Relaxed structures from a DFT study of these cases:
- a 2-atom Rh cluster on hydroxylated α-Al2O3(0001), with 15.3 bridging OH per nm²
- a single Rh adatom on hydroxylated α-Al2O3(0001), with 15.3 bridging OH per nm²
- a 3-atom Rh cluster on hydroxylated α-Al2O3(0001), with 15.3 bridging OH per nm²
- a 4-atom Rh cluster on hydroxylated α-Al2O3(0001), with 15.3 bridging OH per nm²
- a 5-atom Rh cluster on hydroxylated α-Al2O3(0001), with 15.3 bridging OH per nm²
- a 6-atom Rh cluster on hydroxylated α-Al2O3(0001), with 15.3 bridging OH per nm²

They can include metastable forms and reference structures, such as a clean host or a free molecule. Learned potentials proposed many of the starting structures, and made any amorphous part.

A slab (Al49H21O84Rh3, net moment 5 μB), relaxed in r2SCAN+rVV10 with the first 35 atoms held:
157
Lattice="12.5758 0 0 -6.2879 10.891 0 0 0 26" pbc="T T F"
Al 0.001 0 2
Al 8.085 1.556 2
Al 3.594 3.112 2
Al -0.897 4.668 2
Al 7.187 6.224 2
Al 2.696 7.78 2
Al -1.796 9.336 2
O 11.002 0.59 2.137
O 1.299 1.069 2.137
O 3.871 1.453 2.137
O 6.511 2.146 2.137
O 9.383 2.625 2.137
O -0.621 3.009 2.137
O 2.019 3.702 2.137
O 4.892 4.181 2.137
O 7.464 4.565 2.137
O -2.472 5.258 2.137
O 0.401 5.737 2.137
O 2.972 6.121 2.137
O 5.612 6.814 2.137
O -4.091 7.293 2.137
O -1.519 7.677 2.137
O 1.121 8.369 2.137
O 3.994 8.848 2.137
O 6.565 9.233 2.137
O -3.37 9.925 2.137
O -0.498 10.404 2.137
O 2.074 10.788 2.137
Al 5.39 1.038 3.002
Al 0.899 2.594 3.002
Al 8.984 4.149 3.002
Al 4.492 5.705 3.002
Al 0.001 7.261 3.002
Al -4.49 8.817 3.002
Al 3.594 10.373 3.002
Al 2.695 0.52 3.278
Al 10.779 2.074 3.281
Al 6.289 3.631 3.281
Al 1.798 5.187 3.28
Al -2.695 6.741 3.278
Al 5.39 8.298 3.279
Al 0.901 9.855 3.278
O 4.278 0.069 4.273
O 6.789 0.559 4.279
O 9.598 0.934 4.279
O -0.216 1.624 4.283
O 2.298 2.114 4.282
O 5.105 2.486 4.284
O 7.869 3.176 4.282
O 10.382 3.673 4.284
O 0.616 4.045 4.284
O 3.377 4.73 4.282
O 5.89 5.224 4.278
O 8.701 5.597 4.279
O -1.113 6.285 4.28
O 1.398 6.779 4.277
O 4.207 7.153 4.277
O 6.967 7.846 4.274
O -3.094 8.341 4.273
O -0.283 8.712 4.273
O 2.48 9.401 4.278
O 4.992 9.896 4.277
O -4.776 10.27 4.277
Al 7.184 6.223 5.149
Al -1.796 9.339 5.132
Al 12.574 -0.001 5.153
Al 8.088 1.555 5.157
Al 3.594 3.11 5.157
Al -0.895 4.666 5.155
Al 2.698 7.778 5.15
Al 5.392 1.038 5.612
Al 0.895 2.595 5.614
Al 8.979 4.148 5.615
Al 4.488 5.7 5.614
Al 0.003 7.261 5.603
Al -4.496 8.823 5.607
Al 3.592 10.372 5.612
O 8.284 7.178 6.436
O -1.53 7.887 6.437
O -3.176 9.84 6.448
O 8.362 0.121 6.463
O 11.185 0.478 6.469
O 1.108 0.965 6.468
O 3.874 1.66 6.483
O 6.696 2.031 6.472
O 9.198 2.521 6.471
O -0.625 3.236 6.469
O 2.206 3.583 6.473
O 4.707 4.067 6.47
O 7.464 4.785 6.469
O -2.286 5.151 6.487
O 0.208 5.636 6.483
O 2.97 6.338 6.464
O 5.792 6.695 6.465
O 1.314 8.256 6.45
O 3.812 8.74 6.461
O 6.564 9.457 6.461
O -0.686 10.297 6.463
Al 2.68 0.516 7.385
Al 10.777 2.073 7.397
Al 6.294 3.625 7.399
Al 1.806 5.18 7.399
Al -2.724 6.747 7.365
Al 5.392 8.292 7.39
Al 0.913 9.85 7.388
Al 12.549 0.018 7.728
Al 8.061 1.569 7.735
Al 3.581 3.126 7.732
Al -0.917 4.682 7.732
Al 7.162 6.237 7.722
Al 2.679 7.797 7.719
Al -1.801 9.328 7.68
H -0.502 6.842 8.529
O -3.014 8.243 8.468
O -0.255 8.849 8.499
O 6.924 0.434 8.602
O 9.605 1.103 8.571
O -0.426 1.542 8.628
O 2.46 1.981 8.607
O 5.118 2.647 8.58
O 7.662 3.092 8.634
O -2.043 3.569 8.624
O 0.623 4.212 8.577
O 3.169 4.644 8.633
O 6.042 5.106 8.613
O 8.715 5.791 8.581
O 1.541 6.67 8.597
O 4.215 7.318 8.567
O 6.763 7.764 8.612
H 7.519 8.376 8.616
O 2.278 9.317 8.617
O 5.143 9.775 8.611
O -4.762 10.441 8.564
H 4.873 0.553 8.688
H 0.328 2.156 8.653
H 8.416 3.705 8.673
H 3.917 5.265 8.669
O -1.273 6.252 8.665
H 3.031 9.93 8.656
O -2.174 10.825 8.715
H -2.905 8.114 9.442
H 5.522 9.493 9.447
H 7.24 0.137 9.46
H 9.767 1.324 9.488
H 2.787 1.732 9.474
H 5.285 2.91 9.485
H -1.669 3.276 9.459
H 0.808 4.438 9.489
H 6.427 4.841 9.451
H 8.857 6.105 9.482
H 1.869 6.437 9.468
H 4.375 7.569 9.477
H -0.134 8.93 9.458
H -4.604 10.614 9.494
Rh -1.509 7.189 10.78
Rh -1.993 9.763 10.797
Rh -2.002 8.407 12.708

A slab (Al49H21O84Rh3, net moment 3 μB), relaxed in PBEsol with the first 35 atoms held:
157
Lattice="12.5758 0 0 -6.2879 10.891 0 0 0 26" pbc="T T F"
Al 0.001 0 2
Al 8.085 1.556 2
Al 3.594 3.112 2
Al -0.897 4.668 2
Al 7.187 6.224 2
Al 2.696 7.78 2
Al -1.796 9.336 2
O 11.002 0.59 2.137
O 1.299 1.069 2.137
O 3.871 1.453 2.137
O 6.511 2.146 2.137
O 9.383 2.625 2.137
O -0.621 3.009 2.137
O 2.019 3.702 2.137
O 4.892 4.181 2.137
O 7.464 4.565 2.137
O -2.472 5.258 2.137
O 0.401 5.737 2.137
O 2.972 6.121 2.137
O 5.612 6.814 2.137
O -4.091 7.293 2.137
O -1.519 7.677 2.137
O 1.121 8.369 2.137
O 3.994 8.848 2.137
O 6.565 9.233 2.137
O -3.37 9.925 2.137
O -0.498 10.404 2.137
O 2.074 10.788 2.137
Al 5.39 1.038 3.002
Al 0.899 2.594 3.002
Al 8.984 4.149 3.002
Al 4.492 5.705 3.002
Al 0.001 7.261 3.002
Al -4.49 8.817 3.002
Al 3.594 10.373 3.002
Al 2.697 0.52 3.291
Al 10.779 2.075 3.291
Al 6.288 3.63 3.295
Al 1.798 5.186 3.295
Al -2.693 6.742 3.293
Al 5.389 8.297 3.291
Al 0.899 9.854 3.292
O 4.274 0.067 4.288
O 6.785 0.558 4.286
O 9.598 0.935 4.286
O -0.214 1.627 4.282
O 2.297 2.113 4.29
O 5.108 2.489 4.29
O 7.867 3.181 4.293
O 10.382 3.667 4.292
O 0.617 4.042 4.294
O 3.376 4.733 4.292
O 5.889 5.226 4.294
O 8.704 5.601 4.294
O -1.116 6.287 4.292
O 1.397 6.777 4.288
O 4.212 7.152 4.29
O 6.97 7.842 4.29
O -3.095 8.333 4.288
O -0.282 8.709 4.286
O 2.474 9.403 4.283
O 4.989 9.895 4.281
O -4.771 10.268 4.283
Al 0.001 0.003 5.141
Al 8.081 1.554 5.167
Al 3.596 3.11 5.171
Al -0.897 4.664 5.17
Al 7.189 6.221 5.168
Al 2.692 7.779 5.162
Al -1.793 9.333 5.163
Al 5.386 1.036 5.626
Al 0.901 2.592 5.625
Al 8.979 4.15 5.626
Al 4.487 5.703 5.628
Al -0.004 7.255 5.627
Al -4.489 8.816 5.617
Al 3.588 10.38 5.619
O 3.79 8.732 6.45
O 8.357 0.123 6.475
O 11.202 0.508 6.458
O 1.111 0.959 6.484
O 3.868 1.678 6.484
O 6.693 2.032 6.49
O 9.19 2.519 6.486
O -0.615 3.215 6.503
O 2.205 3.587 6.492
O 4.707 4.075 6.491
O 7.46 4.793 6.488
O -2.285 5.138 6.492
O 0.216 5.622 6.489
O 2.973 6.341 6.489
O 5.8 6.706 6.508
O 8.291 7.191 6.505
O -1.524 7.895 6.482
O 1.3 8.248 6.483
O 6.551 9.439 6.452
O -3.181 9.812 6.473
O -0.68 10.294 6.479
Al 2.707 0.512 7.418
Al 10.763 2.073 7.398
Al 6.286 3.627 7.416
Al 1.804 5.18 7.42
Al -2.685 6.735 7.42
Al 5.354 8.302 7.382
Al 0.901 9.847 7.406
Al -1.814 9.355 7.747
Al 6.279 10.877 7.701
Al 8.058 1.573 7.761
Al 3.567 3.124 7.764
Al -0.909 4.683 7.76
Al 7.166 6.237 7.759
Al 2.67 7.792 7.754
O 5.037 9.805 8.482
O -4.752 10.384 8.535
O 6.937 0.433 8.649
O 9.626 1.087 8.57
O 2.416 1.988 8.634
O 5.117 2.64 8.599
O 10.534 3.533 8.63
O 0.63 4.189 8.609
O 8.709 5.751 8.606
O 4.231 7.337 8.611
O -2.96 8.223 8.625
H 7.606 8.426 8.562
O -0.274 8.856 8.594
O 2.276 9.331 8.637
H 3.053 9.94 8.611
O -2.209 10.882 8.649
H 4.84 0.618 8.675
H 0.428 2.106 8.723
O 7.662 3.107 8.659
H 8.43 3.727 8.67
O 3.177 4.655 8.668
O 6.037 5.119 8.661
H 3.945 5.275 8.694
O -1.32 6.208 8.665
O 1.548 6.656 8.652
H -0.566 6.845 8.691
O 6.82 7.823 8.704
O -0.36 1.493 8.759
H 7.369 0.111 9.458
H 9.857 1.154 9.511
H 2.744 1.663 9.489
H 5.28 2.891 9.518
H -1.695 3.252 9.491
H 0.801 4.487 9.513
H 6.469 4.783 9.464
H 8.899 6.018 9.516
H 1.988 6.358 9.466
H 4.407 7.687 9.511
H -2.609 7.977 9.496
H -0.111 9.14 9.504
H 5.154 9.671 9.481
H -4.703 10.499 9.515
Rh 12.315 0.42 10.739
Rh 6.449 8.72 10.719
Rh 5.995 9.963 12.578

A slab (Al49H21O84Rh3, net moment 5 μB), relaxed in rev-vdW-DF2 with the first 35 atoms held:
157
Lattice="12.5758 0 0 -6.2879 10.891 0 0 0 26" pbc="T T F"
Al 0.001 0 2
Al 8.085 1.556 2
Al 3.594 3.112 2
Al -0.897 4.668 2
Al 7.187 6.224 2
Al 2.696 7.78 2
Al -1.796 9.336 2
O 11.002 0.59 2.137
O 1.299 1.069 2.137
O 3.871 1.453 2.137
O 6.511 2.146 2.137
O 9.383 2.625 2.137
O -0.621 3.009 2.137
O 2.019 3.702 2.137
O 4.892 4.181 2.137
O 7.464 4.565 2.137
O -2.472 5.258 2.137
O 0.401 5.737 2.137
O 2.972 6.121 2.137
O 5.612 6.814 2.137
O -4.091 7.293 2.137
O -1.519 7.677 2.137
O 1.121 8.369 2.137
O 3.994 8.848 2.137
O 6.565 9.233 2.137
O -3.37 9.925 2.137
O -0.498 10.404 2.137
O 2.074 10.788 2.137
Al 5.39 1.038 3.002
Al 0.899 2.594 3.002
Al 8.984 4.149 3.002
Al 4.492 5.705 3.002
Al 0.001 7.261 3.002
Al -4.49 8.817 3.002
Al 3.594 10.373 3.002
Al 2.697 0.52 3.3
Al 10.779 2.075 3.3
Al 6.288 3.631 3.303
Al 1.798 5.187 3.303
Al -2.693 6.742 3.301
Al 5.389 8.297 3.3
Al 0.898 9.854 3.301
O 4.275 0.067 4.298
O 6.788 0.559 4.297
O 9.598 0.937 4.298
O -0.216 1.625 4.294
O 2.298 2.113 4.299
O 5.108 2.491 4.299
O 7.867 3.181 4.302
O 10.383 3.668 4.302
O 0.616 4.044 4.304
O 3.376 4.733 4.302
O 5.891 5.226 4.303
O 8.703 5.603 4.303
O -1.116 6.287 4.302
O 1.399 6.778 4.298
O 4.211 7.155 4.299
O 6.97 7.842 4.299
O -3.093 8.334 4.298
O -0.282 8.711 4.297
O 2.474 9.403 4.295
O 4.991 9.895 4.292
O -4.771 10.27 4.292
Al 0.002 0.002 5.158
Al 8.082 1.556 5.182
Al 3.596 3.11 5.185
Al -0.897 4.666 5.185
Al 7.189 6.223 5.181
Al 2.693 7.78 5.177
Al -1.793 9.334 5.179
Al 5.388 1.037 5.643
Al 0.9 2.594 5.642
Al 8.979 4.152 5.643
Al 4.488 5.704 5.645
Al -0.003 7.257 5.644
Al -4.487 8.817 5.634
Al 3.588 10.38 5.637
O 8.36 0.123 6.502
O 11.195 0.505 6.49
O 1.113 0.962 6.503
O 3.869 1.676 6.505
O 6.693 2.036 6.51
O 9.194 2.522 6.507
O -0.619 3.216 6.523
O 2.205 3.589 6.511
O 4.709 4.077 6.511
O 7.459 4.791 6.509
O -2.286 5.142 6.513
O 0.218 5.623 6.51
O 2.972 6.341 6.508
O 5.798 6.709 6.526
O 8.295 7.191 6.522
O -1.523 7.894 6.504
O 1.301 8.253 6.505
O 3.795 8.737 6.477
O 6.554 9.441 6.474
O -3.18 9.815 6.493
O -0.677 10.296 6.502
Al 2.708 0.513 7.444
Al 10.763 2.075 7.431
Al 6.287 3.629 7.445
Al 1.804 5.181 7.446
Al -2.684 6.737 7.449
Al 5.361 8.305 7.412
Al 0.904 9.849 7.438
Al 6.281 10.885 7.73
Al 8.058 1.575 7.784
Al 3.57 3.127 7.789
Al -0.91 4.685 7.787
Al 7.168 6.236 7.782
Al 2.671 7.793 7.779
Al -1.812 9.355 7.774
O 5.067 9.801 8.542
O 9.616 1.097 8.622
O 5.117 2.644 8.63
O 0.63 4.186 8.634
O 8.708 5.755 8.638
O 4.228 7.334 8.639
H 7.601 8.419 8.597
O -0.272 8.86 8.625
O -4.752 10.393 8.564
O 6.93 0.442 8.674
H 4.84 0.61 8.72
O 2.422 1.994 8.664
H 0.401 2.142 8.74
O 7.664 3.106 8.69
O -2.044 3.542 8.665
H 8.425 3.728 8.716
O 3.177 4.655 8.696
O 6.029 5.127 8.684
H 3.939 5.275 8.737
O -1.317 6.208 8.696
O 1.54 6.663 8.674
H -0.562 6.838 8.732
O 6.824 7.811 8.729
O -2.964 8.229 8.652
O 2.279 9.326 8.676
H 3.052 9.937 8.684
O -2.209 10.879 8.684
O -0.365 1.509 8.769
H 7.32 0.153 9.515
H 2.743 1.695 9.531
H -1.718 3.294 9.544
H 6.414 4.831 9.524
H 1.93 6.39 9.519
H 4.372 7.66 9.548
H -2.652 8.001 9.541
H -0.11 9.113 9.545
H 5.268 9.64 9.514
H -4.687 10.508 9.535
H 9.78 1.275 9.562
H 5.279 2.88 9.554
H 0.805 4.436 9.552
H 8.879 6.009 9.556
Rh 12.267 0.527 10.833
Rh 6.515 8.61 10.841
Rh 6.244 10.021 12.661

A slab (Al49H21O84Rh3, net moment 3 μB), relaxed in PBEsol with the first 35 atoms held:
157
Lattice="12.5758 0 0 -6.2879 10.891 0 0 0 26" pbc="T T F"
Al 0.001 0 2
Al 8.085 1.556 2
Al 3.594 3.112 2
Al -0.897 4.668 2
Al 7.187 6.224 2
Al 2.696 7.78 2
Al -1.796 9.336 2
O 11.002 0.59 2.137
O 1.299 1.069 2.137
O 3.871 1.453 2.137
O 6.511 2.146 2.137
O 9.383 2.625 2.137
O -0.621 3.009 2.137
O 2.019 3.702 2.137
O 4.892 4.181 2.137
O 7.464 4.565 2.137
O -2.472 5.258 2.137
O 0.401 5.737 2.137
O 2.972 6.121 2.137
O 5.612 6.814 2.137
O -4.091 7.293 2.137
O -1.519 7.677 2.137
O 1.121 8.369 2.137
O 3.994 8.848 2.137
O 6.565 9.233 2.137
O -3.37 9.925 2.137
O -0.498 10.404 2.137
O 2.074 10.788 2.137
Al 5.39 1.038 3.002
Al 0.899 2.594 3.002
Al 8.984 4.149 3.002
Al 4.492 5.705 3.002
Al 0.001 7.261 3.002
Al -4.49 8.817 3.002
Al 3.594 10.373 3.002
Al 2.695 0.52 3.292
Al 10.779 2.075 3.291
Al 6.288 3.631 3.296
Al 1.798 5.186 3.294
Al -2.693 6.741 3.291
Al 5.39 8.299 3.293
Al 0.9 9.855 3.292
O 4.277 0.068 4.289
O 6.786 0.557 4.291
O 9.596 0.933 4.287
O -0.22 1.624 4.282
O 2.3 2.113 4.289
O 5.108 2.488 4.296
O 7.865 3.18 4.292
O 10.379 3.668 4.286
O 0.619 4.044 4.287
O 3.378 4.735 4.294
O 5.89 5.227 4.296
O 8.701 5.6 4.288
O -1.114 6.29 4.288
O 1.401 6.78 4.288
O 4.215 7.156 4.295
O 6.969 7.844 4.289
O -3.095 8.336 4.285
O -0.277 8.714 4.288
O 2.477 9.401 4.291
O 4.988 9.892 4.283
O -4.773 10.266 4.286
Al 12.572 0 5.155
Al 8.084 1.555 5.169
Al 3.594 3.112 5.174
Al -0.897 4.665 5.164
Al 7.193 6.225 5.164
Al 2.698 7.777 5.167
Al -1.793 9.332 5.151
Al 5.389 1.037 5.628
Al 0.893 2.599 5.62
Al 8.98 4.146 5.624
Al 4.494 5.704 5.633
Al 0.004 7.255 5.625
Al -4.492 8.821 5.618
Al 3.583 10.375 5.622
O 8.354 0.12 6.485
O 11.177 0.479 6.476
O 1.096 0.962 6.457
O 3.872 1.662 6.504
O 6.692 2.033 6.493
O 9.191 2.517 6.484
O -0.627 3.233 6.473
O 2.21 3.584 6.489
O 4.707 4.071 6.497
O 7.46 4.788 6.485
O -2.288 5.142 6.481
O 0.222 5.626 6.481
O 2.979 6.344 6.491
O 5.801 6.708 6.517
O 8.297 7.186 6.483
O -1.522 7.895 6.464
O 1.309 8.254 6.488
O 3.804 8.746 6.486
O 6.55 9.442 6.468
O -3.17 9.83 6.472
O -0.685 10.301 6.501
Al 2.663 0.522 7.388
Al 10.774 2.079 7.408
Al 6.289 3.626 7.422
Al 1.803 5.179 7.418
Al -2.682 6.722 7.418
Al 5.372 8.311 7.41
Al 0.91 9.848 7.423
Al 12.531 0.032 7.737
Al 7.18 6.225 7.747
Al -1.796 9.329 7.718
Al 8.057 1.574 7.76
Al 3.57 3.118 7.774
Al -0.915 4.684 7.75
Al 2.675 7.794 7.755
H 7.599 8.457 8.406
O -4.776 10.433 8.514
O 9.605 1.079 8.593
O -0.43 1.557 8.64
O 2.421 1.976 8.612
O 5.119 2.632 8.613
O 10.514 3.555 8.631
O 0.628 4.193 8.598
O 8.712 5.759 8.617
O -1.316 6.207 8.643
O 1.555 6.657 8.649
O 4.236 7.333 8.623
O -2.962 8.223 8.559
O -0.265 8.845 8.58
O 6.924 0.434 8.654
H 0.339 2.176 8.659
O 7.667 3.107 8.662
H 8.439 3.723 8.682
O 3.177 4.652 8.67
O 6.045 5.12 8.665
H 3.947 5.269 8.697
H -0.572 6.852 8.682
O 6.872 7.823 8.671
O 2.286 9.328 8.66
O 5.151 9.771 8.653
H 3.046 9.959 8.67
H 4.846 0.588 8.767
O -2.201 10.834 8.751
H 7.349 0.116 9.469
H 9.795 1.334 9.506
H 2.626 1.659 9.511
H 5.271 2.923 9.523
H -1.654 3.254 9.459
H 0.783 4.476 9.51
H 6.494 4.791 9.463
H 8.866 6.088 9.52
H 1.981 6.346 9.465
H 4.332 7.715 9.509
H -2.815 8.09 9.526
H -0.147 9.054 9.518
H 5.598 9.55 9.5
H -4.622 10.486 9.507
Rh 7.633 8.433 10.708
Rh -2.967 10.158 10.715
Rh -4.076 9.418 12.572

A slab (Al49H21O84Rh3, net moment 3 μB), relaxed in rev-vdW-DF2 with the first 35 atoms held:
157
Lattice="12.5758 0 0 -6.2879 10.891 0 0 0 26" pbc="T T F"
Al 0.001 0 2
Al 8.085 1.556 2
Al 3.594 3.112 2
Al -0.897 4.668 2
Al 7.187 6.224 2
Al 2.696 7.78 2
Al -1.796 9.336 2
O 11.002 0.59 2.137
O 1.299 1.069 2.137
O 3.871 1.453 2.137
O 6.511 2.146 2.137
O 9.383 2.625 2.137
O -0.621 3.009 2.137
O 2.019 3.702 2.137
O 4.892 4.181 2.137
O 7.464 4.565 2.137
O -2.472 5.258 2.137
O 0.401 5.737 2.137
O 2.972 6.121 2.137
O 5.612 6.814 2.137
O -4.091 7.293 2.137
O -1.519 7.677 2.137
O 1.121 8.369 2.137
O 3.994 8.848 2.137
O 6.565 9.233 2.137
O -3.37 9.925 2.137
O -0.498 10.404 2.137
O 2.074 10.788 2.137
Al 5.39 1.038 3.002
Al 0.899 2.594 3.002
Al 8.984 4.149 3.002
Al 4.492 5.705 3.002
Al 0.001 7.261 3.002
Al -4.49 8.817 3.002
Al 3.594 10.373 3.002
Al 2.695 0.52 3.3
Al 10.779 2.075 3.299
Al 6.288 3.631 3.304
Al 1.798 5.186 3.302
Al -2.693 6.741 3.299
Al 5.39 8.299 3.301
Al 0.9 9.855 3.3
O 4.275 0.067 4.3
O 6.787 0.556 4.301
O 9.595 0.934 4.297
O -0.22 1.623 4.292
O 2.301 2.113 4.298
O 5.106 2.49 4.304
O 7.864 3.178 4.302
O 10.38 3.668 4.295
O 0.618 4.045 4.297
O 3.377 4.734 4.304
O 5.891 5.226 4.305
O 8.701 5.601 4.298
O -1.114 6.289 4.297
O 1.402 6.78 4.298
O 4.213 7.157 4.304
O 6.968 7.844 4.299
O -3.093 8.336 4.296
O -0.278 8.715 4.297
O 2.477 9.4 4.301
O 4.99 9.892 4.293
O -4.773 10.267 4.296
Al 12.572 0.001 5.169
Al 8.084 1.555 5.184
Al 3.593 3.112 5.188
Al -0.898 4.665 5.179
Al 7.192 6.224 5.179
Al 2.698 7.777 5.182
Al -1.793 9.332 5.168
Al 5.388 1.038 5.645
Al 0.894 2.599 5.637
Al 8.98 4.146 5.64
Al 4.494 5.704 5.649
Al 0.005 7.256 5.64
Al -4.492 8.821 5.634
Al 3.584 10.375 5.638
O 8.354 0.118 6.506
O 11.177 0.481 6.496
O 1.101 0.963 6.479
O 3.871 1.66 6.522
O 6.691 2.034 6.514
O 9.194 2.518 6.504
O -0.626 3.232 6.497
O 2.208 3.586 6.508
O 4.71 4.072 6.517
O 7.459 4.787 6.506
O -2.288 5.143 6.499
O 0.223 5.627 6.502
O 2.978 6.342 6.512
O 5.8 6.71 6.532
O 8.299 7.187 6.503
O -1.521 7.894 6.484
O 1.308 8.256 6.507
O 3.807 8.745 6.506
O 6.551 9.443 6.49
O -3.175 9.826 6.5
O -0.684 10.301 6.521
Al 2.667 0.521 7.419
Al 10.776 2.078 7.436
Al 6.29 3.626 7.45
Al 1.804 5.18 7.445
Al -2.683 6.725 7.435
Al 5.375 8.309 7.436
Al 0.91 9.848 7.45
Al -1.797 9.332 7.748
Al 12.534 0.03 7.76
Al 8.059 1.573 7.785
Al 3.572 3.121 7.796
Al -0.914 4.685 7.777
Al 7.179 6.229 7.775
Al 2.677 7.794 7.781
H 7.594 8.446 8.468
O 9.605 1.082 8.624
O 2.425 1.983 8.644
O 5.119 2.636 8.643
O 0.627 4.193 8.627
O 8.716 5.756 8.634
O 4.236 7.327 8.649
O -2.958 8.222 8.6
O -0.266 8.851 8.614
O -4.777 10.431 8.552
O 6.919 0.44 8.679
O -0.427 1.551 8.673
H 0.338 2.17 8.706
O 7.667 3.104 8.692
O 10.513 3.56 8.66
H 8.435 3.72 8.721
O 3.178 4.65 8.699
O 6.04 5.127 8.691
H 3.942 5.268 8.737
O -1.315 6.209 8.675
O 1.547 6.664 8.674
H -0.565 6.844 8.719
O 6.861 7.816 8.702
O 2.285 9.323 8.691
O 5.14 9.779 8.67
H 3.045 9.949 8.717
H 4.844 0.583 8.795
O -2.202 10.835 8.774
H 7.304 0.152 9.522
H 9.788 1.319 9.543
H -1.69 3.284 9.512
H 0.783 4.449 9.547
H 6.445 4.827 9.521
H 1.929 6.381 9.52
H -2.741 8.029 9.537
H 5.531 9.573 9.543
H -4.653 10.544 9.533
H 2.636 1.705 9.554
H 5.271 2.9 9.561
H 8.888 6.024 9.552
H 4.344 7.659 9.553
H -0.133 9.041 9.554
Rh 7.617 8.417 10.819
Rh -2.955 10.157 10.808
Rh -4.072 9.426 12.678

A slab (Al49H21O84Rh4, net moment 6 μB), relaxed in r2SCAN+rVV10 with the first 35 atoms held:
158
Lattice="12.5758 0 0 -6.2879 10.891 0 0 0 26" pbc="T T F"
Al 0.001 0 2
Al 8.085 1.556 2
Al 3.594 3.112 2
Al -0.897 4.668 2
Al 7.187 6.224 2
Al 2.696 7.78 2
Al -1.796 9.336 2
O 11.002 0.59 2.137
O 1.299 1.069 2.137
O 3.871 1.453 2.137
O 6.511 2.146 2.137
O 9.383 2.625 2.137
O -0.621 3.009 2.137
O 2.019 3.702 2.137
O 4.892 4.181 2.137
O 7.464 4.565 2.137
O -2.472 5.258 2.137
O 0.401 5.737 2.137
O 2.972 6.121 2.137
O 5.612 6.814 2.137
O -4.091 7.293 2.137
O -1.519 7.677 2.137
O 1.121 8.369 2.137
O 3.994 8.848 2.137
O 6.565 9.233 2.137
O -3.37 9.925 2.137
O -0.498 10.404 2.137
O 2.074 10.788 2.137
Al 5.39 1.038 3.002
Al 0.899 2.594 3.002
Al 8.984 4.149 3.002
Al 4.492 5.705 3.002
Al 0.001 7.261 3.002
Al -4.49 8.817 3.002
Al 3.594 10.373 3.002
Al 2.694 0.52 3.28
Al 10.78 2.075 3.282
Al 6.289 3.632 3.281
Al 1.797 5.187 3.282
Al -2.694 6.741 3.281
Al 5.391 8.298 3.283
Al 0.9 9.854 3.278
O 4.27 0.066 4.273
O 6.789 0.558 4.272
O 9.598 0.932 4.278
O -0.216 1.621 4.282
O 2.297 2.115 4.281
O 5.101 2.488 4.278
O 7.872 3.179 4.276
O 10.383 3.67 4.278
O 0.615 4.044 4.281
O 3.376 4.734 4.283
O 5.89 5.227 4.28
O 8.7 5.602 4.279
O -1.112 6.286 4.277
O 1.4 6.782 4.28
O 4.209 7.158 4.284
O 6.97 7.846 4.284
O -3.097 8.343 4.276
O -0.28 8.71 4.275
O 2.483 9.399 4.279
O 4.992 9.892 4.283
O -4.775 10.269 4.283
Al 8.085 1.556 5.146
Al -1.795 9.334 5.132
Al 0.001 0 5.153
Al 3.591 3.112 5.154
Al -0.898 4.666 5.153
Al 7.19 6.222 5.155
Al 2.697 7.778 5.152
Al 5.388 1.044 5.601
Al 0.894 2.596 5.614
Al 8.982 4.146 5.613
Al 4.491 5.704 5.616
Al -0.001 7.258 5.613
Al -4.495 8.817 5.616
Al 3.593 10.373 5.612
O 6.702 2.046 6.436
O -1.542 7.889 6.432
O -0.702 10.293 6.431
O 8.359 0.108 6.457
O 11.188 0.477 6.47
O 1.113 0.965 6.47
O 3.869 1.662 6.473
O 9.201 2.512 6.463
O -0.623 3.231 6.467
O 2.206 3.585 6.473
O 4.705 4.069 6.466
O 7.464 4.79 6.462
O -2.288 5.141 6.466
O 0.219 5.631 6.468
O 2.971 6.343 6.468
O 5.796 6.703 6.471
O 8.3 7.19 6.47
O 1.321 8.263 6.463
O 3.803 8.751 6.489
O 6.565 9.457 6.472
O -3.19 9.821 6.483
Al 2.684 0.52 7.388
Al 10.78 2.069 7.399
Al 6.296 3.627 7.385
Al 1.799 5.182 7.397
Al -2.695 6.732 7.393
Al 5.396 8.296 7.401
Al 0.874 9.86 7.361
Al 12.556 0.018 7.726
Al 8.065 1.573 7.714
Al 3.58 3.133 7.73
Al -0.92 4.683 7.725
Al 7.165 6.24 7.728
Al 2.678 7.791 7.724
Al -1.811 9.322 7.685
O 6.892 0.457 8.494
H 4.894 0.613 8.514
O -0.262 8.827 8.462
O 9.597 1.084 8.564
O -0.42 1.538 8.631
O 2.469 1.985 8.617
O 5.124 2.647 8.551
O 7.661 3.089 8.621
O -2.051 3.55 8.605
O 0.622 4.211 8.574
O 3.169 4.649 8.63
O 6.035 5.108 8.6
O 8.706 5.772 8.573
O -1.324 6.203 8.62
O 1.55 6.675 8.614
H -0.578 6.827 8.647
O 4.215 7.327 8.575
O 6.764 7.761 8.634
O -2.929 8.232 8.618
O 5.145 9.781 8.618
O -4.755 10.446 8.585
H 0.321 2.166 8.655
H 8.415 3.701 8.658
H 3.926 5.259 8.661
H 7.52 8.371 8.67
O 2.282 9.328 8.693
H 3.027 9.964 8.66
O -2.13 10.872 8.665
H 6.387 4.821 9.445
H -0.135 8.973 9.428
H 6.942 0.295 9.461
H 9.719 1.293 9.491
H 2.832 1.749 9.473
H 5.341 2.758 9.478
H -1.696 3.276 9.453
H 0.778 4.468 9.482
H 8.876 6.034 9.478
H 1.901 6.407 9.467
H 4.397 7.537 9.491
H -2.533 7.98 9.46
H 5.517 9.507 9.46
H -4.646 10.741 9.49
Rh 1.447 9.555 10.803
Rh -1.336 10.451 10.791
Rh 6.752 0.412 12.173
Rh -0.329 8.839 12.292
